Relaxed point defects in SiO2 (I-42d)

Each is one defect in a periodic cell, named by the atoms that it adds and removes. Nearby atoms may have rearranged, and its site needn't be the most stable one. Unless it was free, the lattice is the bulk crystal's, which may come from another functional.

One interstitial Na atom (NaO48Si24), relaxed in r2SCAN with the lattice free:
73
Lattice="-0.0016 -4.9503 7.3139 0.0016 4.9503 7.3139 -14.85 14.8463 0" pbc="T T T"
Si -14.84 14.864 0.052
O -3.686 2.995 2.689
O -6.186 6.938 2.721
O -8.644 7.943 2.721
O -11.144 11.887 2.688
O -1.186 2.028 2.825
O -13.644 12.854 2.825
Na -14.84 14.864 3.545
Si -7.415 7.441 3.639
Si -2.479 2.579 3.666
Si -12.351 12.302 3.666
O -1.993 3.864 4.507
O -12.837 11.017 4.507
O -2.973 1.374 4.628
O -7.908 6.206 4.554
O -6.922 8.675 4.554
O -11.858 13.507 4.628
Si -2.502 0.08 5.47
Si -7.416 4.971 5.468
Si -2.467 5.037 5.513
Si -12.363 9.844 5.513
Si -7.414 9.911 5.468
Si -12.328 14.802 5.47
O -3.712 -0.483 6.359
O -1.214 0.51 6.354
O -8.653 4.48 6.381
O -3.708 4.487 6.381
O -6.183 5.459 6.388
O -8.648 9.423 6.388
O -11.122 10.394 6.381
O -6.177 10.402 6.381
O -13.616 14.372 6.354
O -11.119 15.364 6.359
O -1.228 5.455 6.464
O -13.602 9.427 6.464
Si -9.882 4.983 7.292
Si -4.952 4.953 7.3
Si -9.879 9.928 7.3
Si -14.84 14.864 7.291
O -0.493 -1.211 8.215
O -4.454 1.222 8.217
O -5.439 3.696 8.187
O -9.397 6.235 8.183
O -4.46 6.171 8.238
O -5.433 8.647 8.183
O -10.37 8.711 8.238
O -9.391 11.185 8.187
O -10.376 13.66 8.217
O -14.338 16.093 8.215
O -0.465 3.754 8.337
O -14.365 11.128 8.337
Si -4.954 2.468 9.114
Si -4.94 7.43 9.122
Si -9.89 7.452 9.122
Si -9.876 12.413 9.114
Si -14.833 12.442 9.161
Si -14.847 17.286 9.161
O -3.722 2.966 10.034
O -11.108 11.915 10.034
O -1.246 1.977 10.077
O -6.17 6.963 10.055
O -8.661 7.919 10.055
O -13.584 12.904 10.077
Si -2.484 2.534 10.963
Si -7.415 7.441 10.964
Si -12.346 12.347 10.963
O -1.966 3.881 11.743
O -12.864 11 11.743
O -7.902 6.2 11.872
O -6.928 8.681 11.872
O -2.941 1.398 12.006
O -11.889 13.483 12.006
Si -4.95 4.948 14.606
